Relaxed structures: Fm-3m Al(110) on C2/m Ti8Se3(001)

8 cells of Al(110) on 2 of Ti8Se3(001), with [1-1-1] along [010]; the film is strained by +1.1% and −3.6% in the plane and +1.7% along its normal. The learned potential PET-MAD placed the film on the substrate, for up to three pairs of terminations. DFT then relaxed up to 6 Å on each side of the interface, with the rest of the substrate held and the rest of the film rigid, and the same atoms of each slab alone.

The interface (Al72Se24Ti64), relaxed in r2SCAN+rVV10:
160
Lattice="-6.8573 0 0 1.7143 -12.7163 0 0 0 43.2" pbc="T T F"
Se -5.147 -5.374 7.343
Se -1.718 -5.374 7.343
Se -3.429 -8.649 7.597
Se -0.001 -8.649 7.597
Ti -3.432 -3.486 7.585
Ti -0.003 -3.486 7.585
Ti -3.423 -11.079 8.21
Ti 0.005 -11.079 8.21
Ti -5.147 -1.3 8.275
Ti -1.718 -1.3 8.275
Ti -3.432 -6.448 8.988
Ti -0.003 -6.448 8.988
Ti -5.141 -9.188 9.431
Ti -1.713 -9.188 9.431
Ti -5.145 -4.157 9.671
Ti -1.717 -4.157 9.671
Ti -5.142 -12.397 9.874
Ti -1.713 -12.397 9.874
Se -3.43 -2.309 9.907
Se -0.002 -2.309 9.907
Se -3.429 -8.161 11.106
Se 0 -8.161 11.106
Ti -3.426 -10.87 11.212
Ti 0.003 -10.87 11.212
Ti -5.145 -6.324 11.378
Ti -1.717 -6.324 11.378
Ti -5.145 -1.31 11.595
Ti -1.716 -1.31 11.595
Ti -3.431 -4.091 11.944
Ti -0.002 -4.091 11.944
Ti -5.143 -9.192 12.645
Ti -1.714 -9.192 12.645
Ti -5.143 -12.105 13.032
Ti -1.714 -12.105 13.032
Se -3.429 -1.99 13.411
Se 0 -1.99 13.411
Ti -3.429 -7.012 13.734
Ti 0 -7.012 13.734
Se -5.143 -5.017 13.664
Se -1.714 -5.017 13.664
Ti -3.429 -10.351 14.575
Ti 0 -10.351 14.575
Se -5.143 -8.44 15.149
Se -1.714 -8.44 15.149
Ti -3.429 -3.789 15.246
Ti 0 -3.789 15.246
Ti -5.143 -1.1 15.18
Ti -1.714 -1.1 15.18
Se -5.143 -11.902 15.737
Se -1.714 -11.902 15.737
Ti -5.143 -5.94 16.143
Ti -1.714 -5.94 16.143
Ti -3.429 -8.091 17.064
Ti 0 -8.091 17.064
Ti -5.143 -3.339 17.349
Ti -1.714 -3.339 17.349
Ti -3.429 -1.088 17.551
Ti 0 -1.088 17.551
Ti -3.432 -11.507 17.67
Ti 0.008 -11.514 17.679
Ti -3.437 -5.563 18.218
Ti 0.011 -5.52 18.171
Se -5.154 -9.641 18.311
Se -1.694 -9.649 18.273
Se -3.441 -3.066 19.25
Se 0.003 -3.058 19.252
Ti -5.191 -7.228 19.512
Ti -1.65 -7.186 19.475
Ti -5.143 -1.198 19.869
Ti -1.719 -1.211 19.869
Ti -1.696 -11.662 19.994
Ti -5.138 -11.594 20.072
Ti -3.354 -9.354 20.19
Ti -0.07 -9.393 20.326
Ti -5.162 -4.605 20.414
Ti -1.724 -4.605 20.414
Ti -3.388 -6.883 21.56
Ti 0.053 -6.96 21.785
Se -3.423 -0.796 21.831
Se -0.014 -0.819 21.782
Ti -4.966 -9.236 22.189
Se -3.496 -4.423 22.314
Se 0.002 -4.356 22.292
Ti -3.369 -11.626 22.352
Ti 0.138 -11.617 22.57
Ti -1.797 -2.542 22.566
Ti -1.968 -9.083 22.686
Ti -5.242 -2.435 22.986
Al -4.221 -7.501 24.134
Al 0.263 -9.178 24.26
Al -1.468 -6.656 24.277
Al -1.677 -11.23 24.582
Al -4.147 -10.187 24.642
Al -5.781 -4.957 24.56
Al -5.575 -0.152 24.713
Al -3.335 -3.172 24.776
Al -1.054 -1.546 24.776
Al 0.693 -11.822 25.755
Al -1.832 -8.844 25.836
Al -1.185 -4.172 25.923
Al -5.692 -2.538 25.924
Al 0.725 -7.183 26.039
Al -3.586 -5.665 25.987
Al -3.365 -0.822 26.123
Al 0.737 -9.608 27.208
Al -1.651 -11.142 27.349
Al -3.855 -8.088 27.314
Al -1.444 -6.491 27.396
Al -5.847 -4.85 27.432
Al -1.11 -1.686 27.421
Al -5.678 -0.036 27.399
Al -3.48 -3.258 27.454
Al 0.636 -11.958 28.743
Al -3.876 -10.401 28.793
Al -1.497 -8.838 28.783
Al 0.84 -7.261 28.824
Al -3.638 -5.676 28.82
Al -1.257 -4.074 28.806
Al -5.744 -2.445 28.819
Al -3.398 -0.849 28.846
Al -1.593 -11.204 30.254
Al 0.764 -9.614 30.254
Al -3.736 -8.024 30.254
Al -1.379 -6.435 30.254
Al -5.879 -4.846 30.254
Al -3.522 -3.256 30.254
Al -1.164 -1.666 30.254
Al -5.665 -0.077 30.254
Al 0.658 -11.999 31.705
Al -3.842 -10.41 31.705
Al -1.485 -8.82 31.705
Al 0.872 -7.231 31.705
Al -3.628 -5.641 31.705
Al -1.271 -4.051 31.705
Al -5.771 -2.462 31.705
Al -3.414 -0.872 31.705
Al -1.592 -11.206 33.108
Al 0.766 -9.616 33.108
Al -3.735 -8.027 33.108
Al -1.377 -6.437 33.108
Al -5.878 -4.848 33.108
Al -3.52 -3.258 33.108
Al -1.163 -1.668 33.108
Al -5.663 -0.079 33.108
Al 0.656 -12.003 34.578
Al -3.845 -10.414 34.578
Al -1.487 -8.824 34.578
Al 0.87 -7.235 34.578
Al -3.63 -5.645 34.578
Al -1.273 -4.056 34.578
Al -5.773 -2.466 34.578
Al -3.416 -0.877 34.578
Al -1.595 -11.207 35.944
Al 0.762 -9.618 35.944
Al -3.738 -8.028 35.944
Al -1.381 -6.439 35.944
Al -5.881 -4.849 35.944
Al -3.523 -3.259 35.944
Al -1.166 -1.67 35.944
Al -5.666 -0.08 35.944

The strained slab of Fm-3m Al(110) alone (Al72), relaxed in r2SCAN+rVV10:
72
Lattice="-6.8573 0 0 1.7143 -12.7163 0 0 0 25.6" pbc="T T F"
Al -1.583 -11.201 7.095
Al 0.775 -9.612 7.096
Al -3.725 -8.022 7.095
Al -1.368 -6.433 7.096
Al -5.869 -4.843 7.096
Al -3.511 -3.254 7.096
Al -1.154 -1.664 7.096
Al -5.655 -0.074 7.096
Al 0.667 -11.995 8.485
Al -3.832 -10.406 8.485
Al -1.475 -8.816 8.484
Al 0.882 -7.227 8.484
Al -3.618 -5.637 8.484
Al -1.261 -4.048 8.484
Al -5.761 -2.458 8.484
Al -3.404 -0.869 8.484
Al -1.583 -11.2 9.918
Al 0.775 -9.611 9.918
Al -3.726 -8.021 9.918
Al -1.368 -6.432 9.918
Al -5.869 -4.842 9.918
Al -3.511 -3.252 9.918
Al -1.154 -1.663 9.918
Al -5.654 -0.073 9.918
Al 0.668 -11.994 11.354
Al -3.833 -10.405 11.354
Al -1.475 -8.815 11.354
Al 0.882 -7.226 11.354
Al -3.618 -5.636 11.354
Al -1.261 -4.046 11.354
Al -5.761 -2.457 11.354
Al -3.404 -0.867 11.354
Al -1.583 -11.199 12.796
Al 0.775 -9.609 12.796
Al -3.725 -8.02 12.796
Al -1.368 -6.43 12.796
Al -5.868 -4.84 12.796
Al -3.511 -3.251 12.796
Al -1.154 -1.661 12.796
Al -5.654 -0.072 12.796
Al 0.668 -11.994 14.248
Al -3.832 -10.405 14.248
Al -1.475 -8.815 14.248
Al 0.883 -7.226 14.248
Al -3.618 -5.636 14.248
Al -1.26 -4.046 14.248
Al -5.76 -2.457 14.248
Al -3.403 -0.867 14.248
Al -1.581 -11.201 15.651
Al 0.776 -9.611 15.651
Al -3.724 -8.021 15.651
Al -1.367 -6.432 15.651
Al -5.867 -4.843 15.651
Al -3.51 -3.253 15.651
Al -1.153 -1.663 15.651
Al -5.653 -0.074 15.651
Al 0.666 -11.998 17.12
Al -3.834 -10.409 17.12
Al -1.477 -8.819 17.12
Al 0.88 -7.23 17.12
Al -3.62 -5.64 17.12
Al -1.262 -4.051 17.12
Al -5.763 -2.461 17.12
Al -3.405 -0.872 17.12
Al -1.584 -11.202 18.486
Al 0.773 -9.613 18.486
Al -3.727 -8.023 18.486
Al -1.37 -6.433 18.486
Al -5.87 -4.844 18.486
Al -3.513 -3.254 18.486
Al -1.156 -1.665 18.486
Al -5.656 -0.075 18.486

The interface (Al72Se24Ti64), relaxed in r2SCAN+rVV10:
160
Lattice="-6.8573 0 0 1.7143 -12.7163 0 0 0 43.2" pbc="T T F"
Se -3.433 -5.938 7.324
Se -0.004 -5.938 7.324
Ti -5.147 -7.859 7.463
Ti -1.718 -7.859 7.463
Ti -5.15 -1.325 7.627
Ti -1.722 -1.325 7.627
Ti -5.146 -11.745 7.775
Ti -1.717 -11.745 7.775
Se -3.431 -9.738 7.853
Se -0.002 -9.738 7.853
Ti -3.434 -3.561 8.404
Ti -0.006 -3.561 8.404
Ti -5.145 -5.871 9.349
Ti -1.716 -5.871 9.349
Ti -3.428 -1.071 9.7
Ti 0.001 -1.071 9.7
Ti -3.429 -11.517 9.888
Ti -0.001 -11.517 9.888
Ti -5.143 -9.227 9.903
Ti -1.715 -9.227 9.903
Ti -5.143 -3.235 10.48
Ti -1.714 -3.235 10.48
Se -3.429 -7.386 10.583
Se 0 -7.386 10.583
Ti -3.43 -4.958 11.643
Ti -0.001 -4.958 11.643
Se -5.143 -0.797 11.604
Se -1.714 -0.797 11.604
Ti -5.143 -11.641 12.164
Ti -1.714 -11.641 12.164
Ti -3.429 -9.353 12.294
Ti 0 -9.353 12.294
Ti -5.143 -7.101 12.495
Ti -1.714 -7.101 12.495
Ti -3.429 -2.35 12.781
Ti 0 -2.35 12.781
Ti -5.143 -4.501 13.701
Ti -1.714 -4.501 13.701
Se -3.429 -11.255 14.108
Se 0 -11.255 14.108
Ti -3.429 -6.652 14.598
Ti 0 -6.652 14.598
Ti -5.143 -9.341 14.665
Ti -1.714 -9.341 14.665
Se -5.143 -2.001 14.696
Se -1.714 -2.001 14.696
Ti -3.429 -0.09 15.27
Ti 0 -0.09 15.27
Ti -3.429 -3.428 16.11
Ti 0 -3.428 16.11
Se -5.143 -5.423 16.18
Se -1.714 -5.423 16.18
Se -3.429 -8.451 16.433
Se 0 -8.451 16.433
Ti -3.429 -11.052 16.812
Ti 0 -11.052 16.812
Ti -5.143 -1.249 17.199
Ti -1.714 -1.249 17.199
Ti -3.434 -6.345 17.932
Ti -0.004 -6.344 17.935
Ti -5.152 -9.259 18.278
Ti -1.719 -9.239 18.271
Ti -5.144 -4.071 18.418
Ti -1.712 -4.069 18.413
Ti -5.132 -12.234 18.58
Ti -1.727 -12.217 18.671
Se -3.425 -2.206 18.768
Se 0.004 -2.212 18.77
Se -3.455 -8.227 19.926
Se -0.006 -8.221 19.933
Ti -5.161 -6.346 20.131
Ti -1.732 -6.341 20.134
Ti 0.052 -10.928 20.292
Ti -3.49 -10.964 20.363
Ti -5.133 -1.21 20.481
Ti -1.699 -1.205 20.484
Ti -3.417 -4.064 20.668
Ti -0.047 -4.073 20.683
Ti -1.73 -9.106 21.538
Ti -5.167 -9.114 21.626
Ti -1.61 -12.124 22.157
Se -3.395 -1.98 22.231
Se 0.019 -1.98 22.18
Ti -3.471 -6.97 22.33
Se -5.168 -4.997 22.336
Ti -0.055 -7.014 22.421
Se -1.741 -5.039 22.426
Ti 1.571 -12.138 22.527
Al -3.333 -10.291 23.236
Al -0.161 -10.047 23.422
Al -4.922 -8.187 24.316
Al -2.042 -8.061 24.338
Al -4.834 -0.011 24.492
Al -2.44 -3.148 24.638
Al -0.468 -12.486 24.731
Al -0.214 -1.55 24.682
Al -4.621 -4.916 24.778
Al 0.016 -6.412 25.033
Al -5.13 -10.992 25.2
Al -2.492 -10.357 25.918
Al -2.4 -5.634 26.025
Al -0.107 -3.96 26.009
Al -4.675 -2.39 25.958
Al -0.106 -8.883 26.066
Al -0.22 -11.39 27.246
Al -4.451 -0.024 27.281
Al -4.754 -9.585 27.438
Al -2.509 -7.984 27.354
Al -2.351 -3.164 27.426
Al -0.049 -1.507 27.432
Al -4.683 -4.867 27.482
Al -0.132 -6.447 27.583
Al -2.539 -10.436 28.814
Al -0.242 -8.871 28.826
Al -4.583 -2.398 28.824
Al -4.927 -11.963 28.871
Al -4.723 -7.232 28.861
Al -2.393 -5.604 28.86
Al -0.061 -3.99 28.853
Al -2.243 -0.834 28.867
Al -0.357 -11.181 30.31
Al -4.857 -9.591 30.31
Al -2.5 -8.002 30.31
Al -0.142 -6.412 30.31
Al -4.643 -4.823 30.31
Al -2.285 -3.233 30.31
Al 0.072 -1.644 30.31
Al -4.428 -0.054 30.31
Al -4.963 -11.976 31.761
Al -2.606 -10.387 31.761
Al -0.249 -8.797 31.761
Al -4.749 -7.208 31.761
Al -2.392 -5.618 31.761
Al -0.034 -4.029 31.761
Al -4.535 -2.439 31.761
Al -2.177 -0.85 31.761
Al -0.355 -11.183 33.164
Al -4.855 -9.593 33.164
Al -2.498 -8.004 33.164
Al -0.141 -6.414 33.164
Al -4.641 -4.825 33.164
Al -2.284 -3.235 33.164
Al 0.073 -1.646 33.164
Al -4.427 -0.056 33.164
Al -4.965 -11.981 34.634
Al -2.608 -10.391 34.634
Al -0.251 -8.802 34.634
Al -4.751 -7.212 34.634
Al -2.394 -5.623 34.634
Al -0.037 -4.033 34.634
Al -4.537 -2.443 34.634
Al -2.179 -0.854 34.634
Al -0.359 -11.184 35.999
Al -4.859 -9.595 35.999
Al -2.501 -8.005 35.999
Al -0.144 -6.416 35.999
Al -4.644 -4.826 35.999
Al -2.287 -3.237 35.999
Al 0.07 -1.647 35.999
Al -4.43 -0.058 35.999

The interface (Al72Se24Ti64), relaxed in r2SCAN+rVV10:
160
Lattice="-6.8573 0 0 1.7143 -12.7163 0 0 0 43.2" pbc="T T F"
Se -3.427 -8.497 7.035
Se 0.001 -8.497 7.035
Ti -3.428 -10.996 7.596
Ti 0.001 -10.996 7.596
Ti -5.146 -1.071 7.743
Ti -1.717 -1.071 7.743
Ti -3.434 -6.457 8.565
Ti -0.005 -6.457 8.565
Ti -5.141 -9.162 8.863
Ti -1.712 -9.162 8.863
Ti -5.147 -4.18 9.002
Ti -1.719 -4.18 9.002
Ti -5.142 -12.363 9.228
Ti -1.714 -12.363 9.228
Se -3.431 -2.292 9.21
Se -0.003 -2.292 9.21
Ti -3.426 -10.884 10.6
Ti 0.003 -10.884 10.6
Se -3.427 -8.184 10.559
Se 0.002 -8.184 10.559
Ti -5.143 -6.319 10.756
Ti -1.714 -6.319 10.756
Ti -5.144 -1.305 10.945
Ti -1.716 -1.305 10.945
Ti -3.429 -4.08 11.262
Ti 0 -4.08 11.262
Ti -5.141 -9.2 12.069
Ti -1.712 -9.2 12.069
Ti -5.143 -12.105 12.405
Ti -1.714 -12.105 12.405
Se -3.429 -1.99 12.784
Se 0 -1.99 12.784
Se -5.143 -5.017 13.037
Se -1.714 -5.017 13.037
Ti -3.429 -7.012 13.107
Ti 0 -7.012 13.107
Ti -3.429 -10.351 13.947
Ti 0 -10.351 13.947
Se -5.143 -8.44 14.522
Se -1.714 -8.44 14.522
Ti -3.429 -3.789 14.619
Ti 0 -3.789 14.619
Ti -5.143 -1.1 14.552
Ti -1.714 -1.1 14.552
Se -5.143 -11.902 15.109
Se -1.714 -11.902 15.109
Ti -5.143 -5.94 15.516
Ti -1.714 -5.94 15.516
Ti -3.429 -8.091 16.436
Ti 0 -8.091 16.436
Ti -5.143 -3.339 16.722
Ti -1.714 -3.339 16.722
Ti -3.429 -1.088 16.923
Ti 0 -1.088 16.923
Ti -3.429 -11.516 17.053
Ti 0 -11.516 17.053
Ti -3.429 -5.524 17.563
Ti 0 -5.524 17.563
Se -5.143 -9.651 17.657
Se -1.714 -9.651 17.657
Ti -5.155 -7.183 18.735
Ti -1.713 -7.184 18.733
Se -3.428 -3.048 18.672
Se 0.004 -3.047 18.669
Ti -5.136 -1.203 19.319
Ti -1.705 -1.208 19.322
Ti -5.14 -11.66 19.38
Ti -1.712 -11.65 19.39
Ti -3.439 -9.392 19.558
Ti -0.001 -9.404 19.568
Ti -5.145 -4.571 19.904
Ti -1.714 -4.572 19.905
Ti -3.463 -6.684 20.718
Ti 0.007 -6.701 20.748
Se -3.407 -0.768 21.292
Se 0.018 -0.768 21.285
Ti -5.185 -8.97 21.631
Ti -1.72 -9.04 21.635
Ti -3.407 -11.526 21.71
Ti 0.011 -11.475 21.731
Se -3.448 -4.199 21.893
Se 0.016 -4.194 21.868
Ti -1.684 -2.295 22.537
Ti -5.118 -2.271 22.632
Ti -1.745 -5.839 22.868
Se -3.442 -7.747 23.034
Se -0.082 -7.746 23.14
Ti -5.211 -5.774 23.203
Al -4.804 -10.555 23.828
Al -1.855 -10.733 23.922
Al 0.336 -12.523 24.269
Al -5.293 -0.074 24.603
Al -5.044 -3.699 24.905
Al -0.229 -2.08 24.927
Al -3.122 -1.836 24.879
Al -5.355 -8.199 25.054
Al -3.17 -6.21 25.139
Al -0.833 -4.682 25.06
Al -3.118 -9.272 26.071
Al -1.38 -12.09 26.27
Al 1.049 -10.671 26.298
Al -1.001 -7.397 26.34
Al -5.543 -5.833 26.323
Al -3.063 -3.996 26.571
Al -0.498 -0.574 27.187
Al -5.597 -3.202 27.523
Al -3.583 -11.469 27.65
Al -1.083 -9.758 27.746
Al -5.583 -8.235 27.748
Al -3.098 -1.679 27.71
Al -3.277 -6.597 27.772
Al -0.89 -4.963 27.783
Al -1.219 -12.137 29.13
Al -3.361 -8.992 29.123
Al -5.505 -5.738 29.148
Al -0.851 -2.559 29.124
Al -5.347 -1.013 29.147
Al 1.126 -10.6 29.171
Al -0.995 -7.368 29.165
Al -3.197 -4.141 29.195
Al -3.488 -11.334 30.59
Al -1.131 -9.745 30.59
Al -5.631 -8.155 30.59
Al -3.274 -6.566 30.59
Al -0.916 -4.976 30.59
Al -5.417 -3.386 30.59
Al -3.059 -1.797 30.59
Al -0.702 -0.207 30.59
Al -1.237 -12.13 32.042
Al 1.12 -10.54 32.042
Al -3.38 -8.951 32.042
Al -1.023 -7.361 32.042
Al -5.523 -5.772 32.042
Al -3.166 -4.182 32.042
Al -0.808 -2.592 32.042
Al -5.309 -1.003 32.042
Al -3.487 -11.336 33.445
Al -1.129 -9.747 33.445
Al -5.629 -8.157 33.445
Al -3.272 -6.568 33.445
Al -0.915 -4.978 33.445
Al -5.415 -3.389 33.445
Al -3.058 -1.799 33.445
Al -0.701 -0.209 33.445
Al -1.239 -12.134 34.914
Al 1.118 -10.544 34.914
Al -3.382 -8.955 34.914
Al -1.025 -7.365 34.914
Al -5.525 -5.776 34.914
Al -3.168 -4.186 34.914
Al -0.811 -2.597 34.914
Al -5.311 -1.007 34.914
Al -3.49 -11.338 36.28
Al -1.133 -9.748 36.28
Al -5.633 -8.159 36.28
Al -3.275 -6.569 36.28
Al -0.918 -4.98 36.28
Al -5.418 -3.39 36.28
Al -3.061 -1.8 36.28
Al -0.704 -0.211 36.28
